Relaxed crystal structures

CeHfO4 (P-4m2), relaxed in HSE06:
{"group": "P-4m2", "cell": {"a": 3.691, "c": 5.295}, "sites": [["Hf", "1a", 0, 0, 0], ["Ce", "1c", 0.5, 0.5, 0.5], ["O", "2g", 0, 0.5, 0.2048], ["O", "2g", 0, 0.5, 0.7318]]}

CeHf2GeO8 (I-42m), relaxed in HSE06:
{"group": "I-42m", "cell": {"a": 5.066, "c": 10.811}, "sites": [["Ge", "2a", 0, 0, 0], ["Ce", "2b", 0, 0, 0.5], ["Hf", "4d", 0, 0.5, 0.25], ["O", "8i", 0.2068, 0.2068, 0.0902], ["O", "8i", 0.2041, 0.2041, 0.3338]]}

CeHfO4 (P2/c), relaxed in HSE06:
{"group": "P2/c", "cell": {"a": 5.232, "b": 5.429, "c": 5.357, "beta": 95.45}, "sites": [["Ce", "2e", 0, 0.7681, 0.25], ["Hf", "2f", 0.5, 0.2991, 0.25], ["O", "4g", 0.2608, 0.4526, 0.4932], ["O", "4g", 0.2436, 0.0606, 0.075]]}

CeHf2O6 (P-31m), relaxed in r2SCAN:
{"group": "P-31m", "cell": {"a": 5.427, "c": 4.798}, "sites": [["Ce", "1a", 0, 0, 0], ["Hf", "2d", "1/3", "2/3", 0.5], ["O", "6k", 0.3483, 0, 0.2706]]}

CeHfSbO6 (P312), relaxed in HSE06:
{"group": "P312", "cell": {"a": 5.378, "c": 5.093}, "sites": [["Ce", "1a", 0, 0, 0], ["Hf", "1d", "1/3", "2/3", 0.5], ["Sb", "1f", "2/3", "1/3", 0.5], ["O", "6l", 0.3722, 0.014, 0.2844]]}

CeHfGeO6 (P312), relaxed in r2SCAN:
{"group": "P312", "cell": {"a": 5.183, "c": 4.865}, "sites": [["Ce", "1a", 0, 0, 0], ["Hf", "1d", "1/3", "2/3", 0.5], ["Ge", "1f", "2/3", "1/3", 0.5], ["O", "6l", 0.3684, 0.0243, 0.2784]]}

CeHfTaO6 (P312), relaxed in HSE06:
{"group": "P312", "cell": {"a": 5.382, "c": 5.064}, "sites": [["Ce", "1a", 0, 0, 0], ["Hf", "1d", "1/3", "2/3", 0.5], ["Ta", "1f", "2/3", "1/3", 0.5], ["O", "6l", 0.3717, 0.0126, 0.2843]]}

CeHfAsO6 (P312), relaxed in r2SCAN:
{"group": "P312", "cell": {"a": 5.207, "c": 5.074}, "sites": [["Ce", "1a", 0, 0, 0], ["Hf", "1d", "1/3", "2/3", 0.5], ["As", "1f", "2/3", "1/3", 0.5], ["O", "6l", 0.3867, 0.0327, 0.2914]]}

CeHfSbO6 (P-31c), relaxed in HSE06:
{"group": "P-31c", "cell": {"a": 5.38, "c": 10.175}, "sites": [["Ce", "2b", 0, 0, 0], ["Hf", "2c", "1/3", "2/3", 0.25], ["Sb", "2d", "2/3", "1/3", 0.25], ["O", "12i", 0.3725, 0.0144, 0.1421]]}
